Relaxed crystal structures

Fe2W3O8 (Cc), relaxed in r2SCAN+U:
{"group": "Cc", "cell": {"a": 5.804, "b": 10.029, "c": 10.193, "beta": 90.71}, "sites": [["Fe", "4a", 0, 0.1629, 0], ["Fe", "4a", 0.0081, 0.166, 0.4393], ["W", "4a", 0.0058, 0.3587, 0.7028], ["W", "4a", 0.2244, 0.4223, 0.2026], ["W", "4a", 0.2884, 0.0772, 0.7035], ["O", "4a", 0.0029, 0.495, 0.0612], ["O", "4a", 0.0044, 0.0169, 0.5905], ["O", "4a", 0.0098, 0.1711, 0.8058], ["O", "4a", 0.0096, 0.3292, 0.3196], ["O", "4a", 0.2388, 0.249, 0.594], ["O", "4a", 0.2571, 0.0797, 0.3175], ["O", "4a", 0.2584, 0.4216, 0.8179], ["O", "4a", 0.2744, 0.2525, 0.0912]]}

Zn3W3O8 (Cm), relaxed in r2SCAN+U:
{"group": "Cm", "cell": {"a": 10.206, "b": 5.809, "c": 6.311, "beta": 122.65}, "sites": [["Zn", "2a", 0, 0, 0], ["Zn", "2a", 0.2524, 0, 0.7558], ["Zn", "2a", 0.6074, 0, 0.8304], ["W", "2a", 0.6371, 0, 0.3608], ["W", "4b", 0.3617, 0.2842, 0.3605], ["O", "2a", 0.3651, 0, 0.5765], ["O", "2a", 0.3849, 0, 0.1507], ["O", "2a", 0.8501, 0, 0.0931], ["O", "2a", 0.8754, 0, 0.6365], ["O", "4b", 0.1035, 0.2604, 0.5828], ["O", "4b", 0.1253, 0.27, 0.0981]]}

WO2 (P212121), relaxed in r2SCAN+U:
{"group": "P2_12_12_1", "cell": {"a": 19.472, "b": 8.414, "c": 4.792}, "sites": [["W", "4a", 0.0681, 0.5745, 0.2716], ["W", "4a", 0.1833, 0.4241, 0.2541], ["W", "4a", 0.1829, 0.7267, 0.2641], ["W", "4a", 0.1816, 0.0716, 0.7761], ["W", "4a", 0.067, 0.2236, 0.7528], ["W", "4a", 0.0659, 0.9255, 0.7594], ["O", "4a", 0.1467, 0.5728, 0.5567], ["O", "4a", 0.1018, 0.0765, 0.0559], ["O", "4a", 0.1491, 0.895, 0.5313], ["O", "4a", 0.1501, 0.2485, 0.5152], ["O", "4a", 0.1003, 0.7529, 0.0293], ["O", "4a", 0.1005, 0.3985, 0.0217], ["O", "4a", 0.0193, 0.074, 0.4965], ["O", "4a", 0.2315, 0.58, 0.0066], ["O", "4a", 0.0223, 0.4106, 0.5232], ["O", "4a", 0.0219, 0.7372, 0.5278], ["O", "4a", 0.2283, 0.2533, 0.9841], ["O", "4a", 0.2258, 0.92, 0.049]]}

W5MoO12 (P212121), relaxed in r2SCAN+U:
{"group": "P2_12_12_1", "cell": {"a": 19.478, "b": 8.421, "c": 4.789}, "sites": [["Mo", "4a", 0.0679, 0.5746, 0.2723], ["W", "4a", 0.1828, 0.424, 0.2549], ["W", "4a", 0.1824, 0.727, 0.2663], ["W", "4a", 0.1815, 0.0716, 0.7783], ["W", "4a", 0.0668, 0.2235, 0.7541], ["W", "4a", 0.0656, 0.9258, 0.7616], ["O", "4a", 0.148, 0.5727, 0.556], ["O", "4a", 0.1016, 0.0768, 0.0579], ["O", "4a", 0.1494, 0.8946, 0.5347], ["O", "4a", 0.1506, 0.2489, 0.5173], ["O", "4a", 0.1021, 0.7543, 0.0311], ["O", "4a", 0.1024, 0.3978, 0.0223], ["O", "4a", 0.02, 0.074, 0.4989], ["O", "4a", 0.2315, 0.5806, 0.0089], ["O", "4a", 0.0221, 0.4088, 0.5246], ["O", "4a", 0.0215, 0.7393, 0.5302], ["O", "4a", 0.2289, 0.2536, 0.9872], ["O", "4a", 0.2254, 0.9196, 0.0541]]}

HfW6O14 (P3), relaxed in r2SCAN+U:
{"group": "P3", "cell": {"a": 13.064, "c": 4.715}, "sites": [["Hf", "1a", 0, 0, 0.9937], ["Hf", "1b", "1/3", "2/3", 0.994], ["Hf", "1c", "2/3", "1/3", 0.4925], ["W", "3d", 0.2107, 0.9629, 0.9989], ["W", "3d", 0.5393, 0.6214, 1], ["W", "3d", 0.8664, 0.292, 1], ["W", "3d", 0.7955, 0.0362, 0.5002], ["W", "3d", 0.1334, 0.7107, 0.5013], ["W", "3d", 0.4556, 0.3729, 0.4996], ["O", "3d", 0.338, 0.0046, 0.2965], ["O", "3d", 0.6667, 0.9955, 0.7967], ["O", "3d", 0.1512, 0.0514, 0.2348], ["O", "3d", 0.4839, 0.7141, 0.2343], ["O", "3d", 0.8176, 0.3858, 0.2556], ["O", "3d", 0.8485, 0.9468, 0.7559], ["O", "3d", 0.1825, 0.6176, 0.756], ["O", "3d", 0.5154, 0.2845, 0.7333], ["O", "3d", 0.1787, 0.2866, 0.2566], ["O", "3d", 0.5168, 0.9492, 0.2569], ["O", "3d", 0.8541, 0.6222, 0.2505], ["O", "3d", 0.8171, 0.7119, 0.7506], ["O", "3d", 0.1455, 0.3824, 0.7508], ["O", "3d", 0.4879, 0.0516, 0.7563]]}

GeW6O14 (P3), relaxed in r2SCAN+U:
{"group": "P3", "cell": {"a": 12.837, "c": 4.715}, "sites": [["Ge", "1a", 0, 0, 0.9936], ["Ge", "1b", "1/3", "2/3", 0.993], ["Ge", "1c", "2/3", "1/3", 0.4895], ["W", "3d", 0.2103, 0.965, 0.9973], ["W", "3d", 0.538, 0.6218, 1], ["W", "3d", 0.8633, 0.2931, 1], ["W", "3d", 0.7976, 0.0337, 0.5005], ["W", "3d", 0.1363, 0.7098, 0.5029], ["W", "3d", 0.456, 0.3709, 0.4997], ["O", "3d", 0.3385, 0.0058, 0.2975], ["O", "3d", 0.6674, 0.9949, 0.7987], ["O", "3d", 0.1409, 0.0484, 0.219], ["O", "3d", 0.4735, 0.7105, 0.2181], ["O", "3d", 0.8085, 0.3844, 0.269], ["O", "3d", 0.858, 0.9486, 0.7696], ["O", "3d", 0.1921, 0.6204, 0.769], ["O", "3d", 0.5258, 0.2873, 0.7161], ["O", "3d", 0.1787, 0.2892, 0.2565], ["O", "3d", 0.5171, 0.9506, 0.2585], ["O", "3d", 0.8569, 0.6254, 0.2453], ["O", "3d", 0.8158, 0.7094, 0.7448], ["O", "3d", 0.1432, 0.381, 0.7454], ["O", "3d", 0.4892, 0.051, 0.7569]]}

HfW24O50 (P3), relaxed in r2SCAN:
{"group": "P3", "cell": {"a": 14.05, "c": 4.78}, "sites": [["Hf", "1a", 0, 0, 0.9872], ["W", "3d", 0.2192, 0.0112, 0.9972], ["W", "3d", 0.403, 0.0125, 0.0132], ["W", "3d", 0.3958, 0.1929, 0.998], ["W", "3d", 0.2124, 0.6064, 0.0017], ["W", "3d", 0.7869, 0.9884, 0.4984], ["W", "3d", 0.6019, 0.9881, 0.5121], ["W", "3d", 0.6056, 0.8072, 0.4989], ["W", "3d", 0.7875, 0.3946, 0.5019], ["O", "1b", "1/3", "2/3", 0.294], ["O", "1c", "2/3", "1/3", 0.7944], ["O", "3d", 0.1421, 0.0733, 0.2276], ["O", "3d", 0.3374, 0.0724, 0.2949], ["O", "3d", 0.5302, 0.0646, 0.2797], ["O", "3d", 0.7328, 0.0684, 0.2539], ["O", "3d", 0.5288, 0.2639, 0.2499], ["O", "3d", 0.1221, 0.2653, 0.253], ["O", "3d", 0.1327, 0.4652, 0.2245], ["O", "3d", 0.1418, 0.6664, 0.2619], ["O", "3d", 0.858, 0.9258, 0.7489], ["O", "3d", 0.6668, 0.928, 0.7948], ["O", "3d", 0.4738, 0.9359, 0.7804], ["O", "3d", 0.272, 0.9321, 0.7538], ["O", "3d", 0.4717, 0.7353, 0.7501], ["O", "3d", 0.8743, 0.7331, 0.7468], ["O", "3d", 0.8669, 0.5362, 0.7236], ["O", "3d", 0.8578, 0.3356, 0.7615]]}

HfW24O50 (P1), relaxed in r2SCAN+U:
{"group": "P1", "cell": {"a": 14.085, "b": 14.153, "c": 4.806, "alpha": 89.85, "beta": 90.09, "gamma": 120.01}, "sites": [["Hf", "1a", 0.4045, 0.2201, 0.9806], ["W", "1a", 0.0074, 0.0016, 0.9903], ["W", "1a", 0.1859, 0, 0.9789], ["W", "1a", 0.9875, 0.2057, 1.0021], ["W", "1a", 0.7936, 0.782, 0.9897], ["W", "1a", 0.4117, 0.0028, 0.0029], ["W", "1a", 0.9866, 0.3889, 0.0159], ["W", "1a", 0.6112, 0.5995, 0.0077], ["W", "1a", 0.8068, 0.2018, 0.9982], ["W", "1a", 0.7969, 0.6041, 0.9875], ["W", "1a", 0.212, 0.6075, 0.0038], ["W", "1a", 0.3941, 0.6082, -0.0028], ["W", "1a", 0.3937, 0.7873, 0.0014], ["W", "1a", 0.7911, 0.9882, 0.4981], ["W", "1a", 0.006, 0.7916, 0.4821], ["W", "1a", 0.2001, 0.2162, 0.5071], ["W", "1a", 0.6061, 0.9881, 0.5066], ["W", "1a", 0.0122, 0.6125, 0.5116], ["W", "1a", 0.3856, 0.4061, 0.5093], ["W", "1a", 0.6075, 0.8079, 0.4936], ["W", "1a", 0.1922, 0.8008, 0.503], ["W", "1a", 0.1996, 0.3969, 0.5024], ["W", "1a", 0.788, 0.3932, 0.5002], ["W", "1a", 0.6103, 0.3967, 0.4903], ["W", "1a", 0.6055, 0.2121, 0.5093], ["O", "1a", 0.3343, 0.6669, 0.2933], ["O", "1a", 0.6669, 0.3362, 0.7934], ["O", "1a", 0.134, 0.0775, 0.2512], ["O", "1a", 0.9318, 0.0687, 0.2287], ["O", "1a", 0.934, 0.8594, 0.211], ["O", "1a", 0.3298, 0.0719, 0.1857], ["O", "1a", 0.9265, 0.2632, 0.2973], ["O", "1a", 0.7375, 0.6636, 0.2878], ["O", "1a", 0.5316, 0.0638, 0.2877], ["O", "1a", 0.9362, 0.4634, 0.2847], ["O", "1a", 0.5353, 0.4716, 0.2704], ["O", "1a", 0.7364, 0.0681, 0.2536], ["O", "1a", 0.9301, 0.6593, 0.2457], ["O", "1a", 0.3335, 0.2736, 0.2672], ["O", "1a", 0.5308, 0.2657, 0.2558], ["O", "1a", 0.7348, 0.2621, 0.2555], ["O", "1a", 0.738, 0.4711, 0.2427], ["O", "1a", 0.1204, 0.2666, 0.2633], ["O", "1a", 0.7382, 0.8572, 0.2534], ["O", "1a", 0.1371, 0.8745, 0.2465], ["O", "1a", 0.1318, 0.4664, 0.2257], ["O", "1a", 0.5355, 0.668, 0.2205], ["O", "1a", 0.3322, 0.862, 0.2357], ["O", "1a", 0.1433, 0.6672, 0.2688], ["O", "1a", 0.3312, 0.4782, 0.2608], ["O", "1a", 0.5274, 0.8592, 0.2573], ["O", "1a", 0.8641, 0.9295, 0.755], ["O", "1a", 0.0597, 0.9248, 0.719], ["O", "1a", 0.0666, 0.1387, 0.7632], ["O", "1a", 0.6696, 0.9273, 0.791], ["O", "1a", 0.0679, 0.7382, 0.7909], ["O", "1a", 0.2629, 0.3388, 0.8004], ["O", "1a", 0.4769, 0.9311, 0.7642], ["O", "1a", 0.0635, 0.5382, 0.7871], ["O", "1a", 0.4634, 0.5306, 0.7766], ["O", "1a", 0.2668, 0.9321, 0.7563], ["O", "1a", 0.0676, 0.3391, 0.7611], ["O", "1a", 0.6617, 0.7297, 0.7505], ["O", "1a", 0.473, 0.736, 0.7478], ["O", "1a", 0.2631, 0.7368, 0.7555], ["O", "1a", 0.2625, 0.5302, 0.7518], ["O", "1a", 0.8715, 0.7316, 0.7369], ["O", "1a", 0.2588, 0.1398, 0.7546], ["O", "1a", 0.8596, 0.1251, 0.7491], ["O", "1a", 0.8662, 0.5349, 0.7181], ["O", "1a", 0.47, 0.3447, 0.709], ["O", "1a", 0.6687, 0.1312, 0.7236], ["O", "1a", 0.8569, 0.335, 0.7667], ["O", "1a", 0.6646, 0.5245, 0.7545], ["O", "1a", 0.4768, 0.1422, 0.7671]]}
